Relaxed surfaces of CuBeSi2AlS7 (P31)

Miller indices refer to the conventional cell with roughly a = 7.1 Å, c = 17.7 Å. A slab's termination, or an adsorbate's site, needn't be the most stable one. Unless it was free, the lattice is the bulk crystal's, which may come from another functional.

A (10-10) slab (6 Al, 6 Be, 6 Cu, 42 S and 12 Si atoms), relaxed in r2SCAN with the first 27 atoms held:
72
Lattice="7.0976 0 0 0 17.7205 0 0 0 26.4274" pbc="T T F"
Al 4.803 6.734 11.051
S 4.739 0.227 11.187
Be 1.14 6.771 11.168
Si 1.023 15.479 11.156
S 1.171 17.645 11.257
Cu 2.902 9.856 11.535
Si 6.558 9.572 11.992
Be 6.489 0.864 12.088
S 6.397 11.738 12.071
S 3.004 12.008 12.14
S 6.787 2.928 12.182
S 1.234 6.133 13.134
Al 1.085 12.641 13.147
S 4.715 6.101 13.217
S 0.908 14.884 13.211
Cu 5.29 3.949 13.431
Si 6.597 6.874 13.985
S 6.442 9.019 14.046
S 2.927 0.194 14.16
S 6.666 0.252 14.237
Cu 2.454 15.763 14.551
S 1.346 3.112 15.241
S 4.673 12.04 15.196
Al 4.759 0.827 15.319
S 1.068 12.065 15.34
Si 1.32 0.967 15.406
S 4.903 3.07 15.44
S 2.078 5.863 6.547
Cu 1.724 4.2 7.784
S 3.808 8.732 7.801
S 6.52 0.25 7.925
S 3.214 0.281 8.025
Si 2.938 7.006 7.996
Cu 6.337 16.041 8.824
S 1.097 12.045 9.032
Al 1.32 0.733 9.11
S 4.931 3.104 9.06
S 4.579 12.198 9.063
Si 4.843 0.937 9.223
S 1.426 2.972 9.474
S 6.629 5.822 10.021
Be 6.439 12.646 9.973
Si 2.796 12.751 10.012
S 2.883 6.07 10.06
Si 6.625 3.644 10.204
S 2.819 14.934 10.222
S 6.274 14.706 10.474
S 1.079 8.825 10.881
S 4.838 8.973 10.915
Be 2.98 13.004 15.732
S 3.116 8.767 15.923
S 6.495 6.446 16.113
Si 6.32 12.799 16.238
S 6.384 14.92 16.43
Si 3.066 3.541 16.469
S 2.742 14.813 16.511
S 3.111 5.715 16.594
Al 1.47 7.263 16.626
Be 4.581 7.289 16.784
S 1.129 0.154 17.303
Si 4.554 15.433 17.415
S 4.698 17.604 17.514
Be 2.882 0.886 17.876
Si 3.073 9.282 18.026
Cu 6.515 9.625 18.247
S 6.559 11.855 18.21
S 3.153 2.782 18.408
S 1.237 8.32 18.637
S 4.803 8.236 18.663
Al 4.517 12.555 18.667
S 2.771 11.264 18.77
S 4.443 14.635 19.395

A (10-10) slab (6 Al, 6 Be, 6 Cu, 42 S and 12 Si atoms), relaxed in r2SCAN with the first 25 atoms held:
72
Lattice="7.0976 0 0 0 17.7205 0 0 0 26.3193" pbc="T T F"
Si 6.558 9.572 11.049
Be 6.489 0.864 11.145
S 6.397 11.738 11.127
S 6.787 2.928 11.238
S 3.004 12.008 11.197
S 1.234 6.133 12.191
Al 1.085 12.641 12.204
S 4.715 6.101 12.273
S 0.908 14.884 12.267
Cu 5.29 3.949 12.488
Si 6.597 6.874 13.042
S 6.442 9.019 13.103
S 2.927 0.194 13.217
S 6.666 0.252 13.294
Cu 2.454 15.763 13.608
S 1.346 3.112 14.297
S 4.673 12.04 14.253
Al 4.759 0.827 14.376
S 1.068 12.065 14.396
Si 1.32 0.967 14.463
S 4.903 3.07 14.497
S 6.461 6.158 15.144
S 3.079 5.831 15.246
Be 3.018 12.678 15.317
Si 6.277 12.781 15.329
S 6.481 0.143 7.121
S 3.157 0.242 7.163
Al 1.237 0.899 8.133
S 1.084 12.011 8.101
S 4.581 12.149 8.118
Si 4.856 0.963 8.199
S 1.321 3.124 8.261
S 4.813 3.111 8.263
S 6.588 5.83 9.085
S 2.826 6.067 9.102
Be 6.416 12.607 9.09
Si 2.81 12.658 9.081
S 2.743 14.881 9.145
Si 6.637 3.661 9.218
S 6.4 14.731 9.199
Cu 4.609 15.878 9.764
S 1.088 8.818 9.925
S 4.845 8.932 9.913
Al 4.684 6.641 10.054
Be 1.202 6.673 10.177
Si 0.972 15.529 10.188
S 4.725 0.284 10.29
S 1.142 17.668 10.31
Cu 2.923 9.872 10.545
Si 3.079 3.671 15.405
S 6.379 14.924 15.522
S 2.784 14.751 15.553
S 4.618 8.842 16.038
S 1.309 8.959 16.14
Al 1.229 6.704 16.296
Be 4.738 6.754 16.317
S 1.111 0.197 16.385
Si 4.536 15.462 16.464
S 4.686 17.647 16.551
Cu 6.455 9.82 16.733
Be 2.875 0.886 16.903
Si 3.048 9.519 17.248
S 2.782 11.727 17.328
S 3.294 2.818 17.396
S 6.564 11.962 17.368
Al 4.607 12.79 17.9
Cu 1.906 4.258 18.11
S 4.848 6.072 18.254
S 1.163 6.211 18.521
S 4.488 14.869 18.537
Si 3.194 6.85 19.268
S 3.069 9.046 19.298

A (11-21) slab (9 Al, 9 Be, 9 Cu, 63 S and 18 Si atoms), relaxed in r2SCAN with the first 46 atoms held:
108
Lattice="12.2935 0 0 -6.1467 18.0723 0 0 0 25.9898" pbc="T T F"
Be 4.053 1.071 10.838
S -1.251 9.21 10.889
S 4.991 9.404 10.923
S 8.151 0.419 10.996
Al 10.317 1.057 10.957
S 2.087 0.464 11.056
Si 5.096 7.276 11.216
S 9.297 6.277 11.538
Be -1.039 7.231 11.52
S 3.081 6.572 11.638
S -0.219 15.557 11.775
S 6.127 15.596 11.759
Cu 3.686 4.442 11.96
Cu 1.79 16.495 11.982
S 7.322 3.619 12.116
Si 9.375 4.185 12.121
Al -0.098 13.329 12.075
S -2.182 12.436 12.213
S 4.035 12.736 12.173
Si 5.962 13.488 12.155
S 8.157 9.677 12.497
Si -2.082 10.283 12.493
S 5.281 0.819 12.697
Si 7.383 1.547 12.69
S 11.325 0.531 12.924
Al 8.221 7.513 13.111
S 6.028 6.945 13.208
S 0.025 6.932 13.268
Si 5 16.477 13.337
S 3.039 15.787 13.651
S 10.505 3.778 13.846
Cu 6.817 10.843 13.841
Be 3.133 13.705 13.764
S 7.208 13.046 13.882
S 4.355 3.96 14.029
S 0.984 13.139 14.057
Be 10.2 1.768 14.318
Al 4.17 1.754 14.437
S 4.896 9.907 14.368
S -1.156 10.101 14.402
S 2.005 1.116 14.475
S 8.234 1.161 14.535
Si -1.051 7.973 14.696
S 3.151 6.974 15.018
Be 5.107 7.928 14.999
S 9.228 7.269 15.118
S 4.213 2.486 6.994
S 6.446 14.266 7.281
S 5.011 8.376 7.449
S -4.332 17.635 7.58
Al 3.719 0.56 7.861
S 3.082 5.567 8.055
S -0.227 14.859 8.236
Be 4.863 6.633 8.407
S 4.031 11.595 8.391
Cu -4.442 15.5 8.407
S 1.096 2.878 8.65
Si 3.149 3.463 8.603
Al 5.866 12.782 8.641
S -2.352 11.987 8.663
Si 4.133 9.539 8.939
S 2.038 8.973 8.994
Si -0.654 12.977 9.054
S 11.36 0.091 9.231
Si 1.045 0.807 9.274
S -0.945 17.897 9.378
Al 1.86 6.803 9.706
S -0.178 6.226 9.927
S 6.162 6.153 9.863
Si -1.249 15.808 9.901
S -3.198 15.122 10.208
S 4.317 3.075 10.335
Cu 0.667 10.126 10.288
S 0.945 12.339 10.26
Be -3.18 13.029 10.355
S 10.406 3.242 10.547
S 7.053 12.428 10.577
Cu 9.635 5.223 15.053
S -0.243 16.311 15.156
S 6.006 16.242 15.273
Si 3.149 4.831 15.545
S 1.106 4.314 15.592
S -2.084 13.272 15.6
Cu -4.176 17.226 15.58
S 3.988 13.183 15.722
Al 6.181 13.995 15.654
Si -0.207 14.148 15.72
S 1.999 10.39 15.93
Si 4.04 11.054 15.898
Si 0.909 2.198 16.121
S 11.226 1.633 16.194
Si -1.788 17.189 16.2
Al 1.831 8.178 16.447
S 5.018 1.148 16.521
S -0.281 7.734 16.714
S 6.127 7.544 16.846
Be -3.321 14.231 16.802
Cu 1.174 12.029 17.029
S 4.265 4.266 17.342
S -3.198 16.267 17.383
Be 3.539 2.337 17.45
S 7.259 13.536 17.473
S 0.801 14.067 17.517
Si 4.756 8.731 17.712
S 4.972 10.781 17.87
S 1.775 1.73 17.99
Cu 3.369 5.956 18.276
S 2.95 8.033 18.587

A (11-20) slab (9 Al, 9 Be, 9 Cu, 63 S and 18 Si atoms), relaxed in r2SCAN with the first 54 atoms held:
108
Lattice="12.2935 0 0 0 17.7205 0 0 0 26.6245" pbc="T T F"
S 2.087 0.227 10.686
Al 10.317 0.827 10.706
S 10.502 3.07 10.74
Al 6.049 12.641 10.663
Si 12.109 12.781 10.773
S 5.928 14.884 10.806
S 12.274 14.925 10.799
Cu 7.937 15.763 11.194
Cu 0.67 9.856 11.907
Si 5.096 6.874 12.181
S 11.042 8.835 12.24
S 7.322 3.112 12.345
S 9.297 5.831 12.301
S 4.991 9.019 12.312
S 5.281 0.252 12.365
Cu 3.686 3.949 12.355
S 1.061 12.008 12.38
Be 9.28 12.678 12.393
Si 7.383 0.967 12.501
Si 9.375 3.665 12.461
S 3.081 6.101 12.457
Be 11.254 6.771 12.47
Si 11.147 15.479 12.519
S 11.325 17.645 12.532
S 7.131 12.065 12.57
S 9.186 14.742 12.691
S 8.157 8.977 13.909
Si 10.211 9.572 14.024
Be 10.2 0.864 14.141
S 10.505 2.928 14.073
S 0.025 6.133 14.126
S 6.028 6.158 14.069
Al 8.221 6.734 14.086
S 2.005 0.194 14.168
S 8.234 0.227 14.235
S 10.111 11.738 14.172
S 4.035 12.04 14.192
Al 12.196 12.641 14.212
Al 4.17 0.827 14.255
S 4.355 3.07 14.289
Si 5.962 12.781 14.322
S 6.127 14.925 14.347
S 12.074 14.884 14.355
Cu 1.79 15.763 14.743
Cu 6.817 9.856 15.456
Si 11.242 6.874 15.73
S 3.151 5.831 15.85
S 4.896 8.835 15.789
S 11.428 0.252 15.914
S 1.175 3.112 15.894
Cu 9.833 3.949 15.903
S 11.138 9.019 15.86
S 7.208 12.008 15.929
Be 3.133 12.678 15.942
S 1.767 0.199 7.045
S 4.191 3.011 7.107
S 3.696 11.946 7.061
S 5.764 14.903 7.176
Al 3.738 0.949 7.629
Si 5.365 12.892 7.586
Cu 2.013 16.057 8.081
S 7.082 12.124 8.617
S 3.073 5.835 8.744
S 4.794 8.69 8.683
Cu 6.377 10.109 8.744
S 11.37 0.265 8.799
S 1.089 3.149 8.871
Si 3.157 3.665 8.885
S 0.767 12.198 8.941
S 5.2 17.644 8.947
Be 2.742 12.579 9.018
Si 1.014 1.01 9.063
Si 4.859 15.502 9.075
Be 4.835 6.729 9.324
S 2.953 14.683 9.392
S 1.935 8.947 10.346
S 4.345 2.976 10.494
Si 3.954 9.517 10.511
S 8.127 0.185 10.608
S 6.202 6.11 10.606
Al 1.827 6.681 10.645
S 3.96 11.697 10.599
S 10.133 12.06 10.649
Be 4.02 0.956 10.717
S 12.092 6.085 10.678
Be 5.064 6.759 15.901
S 1.151 12.059 15.947
Si 1.063 0.919 16.002
Si 3.193 3.64 15.978
S 9.196 6.075 16.058
Si 5.021 15.478 16.117
S 5.201 17.671 16.152
S 3.065 14.763 16.265
Be 3.718 0.827 17.336
Al 5.726 12.813 17.345
Al 1.844 6.808 17.478
Si 3.93 9.57 17.513
S 4.379 2.782 17.583
S 12.039 6.198 17.626
S 1.926 9.027 17.563
S 6.139 6.026 17.663
S 1.938 0.193 17.78
S 3.89 11.721 17.888
S 6.046 14.881 17.924
Si 4.799 6.972 18.817
Cu 3.412 4.188 18.85
S 5.023 8.961 19.35
S 2.992 6.16 19.554

A (01-11) slab (6 Al, 6 Be, 6 Cu, 42 S and 12 Si atoms), relaxed in r2SCAN with the first 27 atoms held:
72
Lattice="7.0976 0 0 -3.5488 18.7562 0 0 0 25.6346" pbc="T T F"
S -0.656 12.164 11.797
S 1.234 9.139 11.881
S -2.424 15.396 11.894
S 4.739 2.921 11.977
S -0.31 5.799 12.032
S 4.715 9.136 11.97
S 1.068 15.467 12.021
S 1.171 2.658 12.142
S -0.69 18.509 12.064
S 2.787 18.366 12.214
Si -0.5 10.118 12.443
Be -0.609 3.818 12.62
Be 3.018 16.347 12.69
Si -0.82 16.449 12.667
Si 1.023 0.579 12.757
Cu 5.29 7.173 12.877
S 1.287 13.097 14.613
S -0.637 10.131 14.663
S 4.621 12.962 14.657
S 2.927 3.865 14.797
S 2.848 16.101 14.847
S -0.545 16.378 14.824
S 0.908 0.69 14.893
S -0.432 3.944 14.851
S 1.346 6.975 14.862
S 3.079 9.855 14.867
Cu -0.647 14.147 14.958
S 2.327 16.415 8.589
S 1.037 10.922 8.821
S 4.757 11.105 8.827
Cu 2.82 12.267 8.904
S -0.639 14.005 8.886
S 3.16 1.81 9.021
S 4.933 4.78 9.001
S -0.519 7.795 9.033
S 2.846 8.083 8.995
S 6.482 1.564 9.074
S 1.195 4.791 9.067
Cu 3.082 5.928 9.317
S 3.19 14.417 9.324
Si -0.573 12.03 9.632
Al 4.706 8.987 9.704
Al 1.252 2.659 9.832
Be 1.193 9.045 9.812
Al 1.096 14.967 9.804
Si 4.837 2.758 9.915
Si -0.486 5.816 9.916
Cu 2.761 18.135 9.926
S 4.879 7.014 15.065
Si 3.011 14.036 15.437
Al 1.245 11.017 15.507
Be 4.732 11.045 15.524
Al -2.447 17.297 15.487
Al 4.765 4.865 15.724
Si 1.296 5.004 15.677
Si 3.053 7.858 15.814
Cu 2.434 1.968 15.912
S 3.047 14.128 17.61
S 1.143 4.928 17.743
S 4.92 11.091 17.682
Si 3.143 12.025 17.711
S 1.294 11.139 17.792
S -2.457 17.526 17.816
S 3.081 7.85 17.887
S 4.689 4.798 18.012
Be 2.901 5.854 17.998
Be -0.532 18.637 17.977
Si 2.778 18.655 17.966
S 2.838 1.797 18.067
S 6.472 1.888 18.118
S 1.138 17.424 18.087
Si 4.521 2.801 19.125
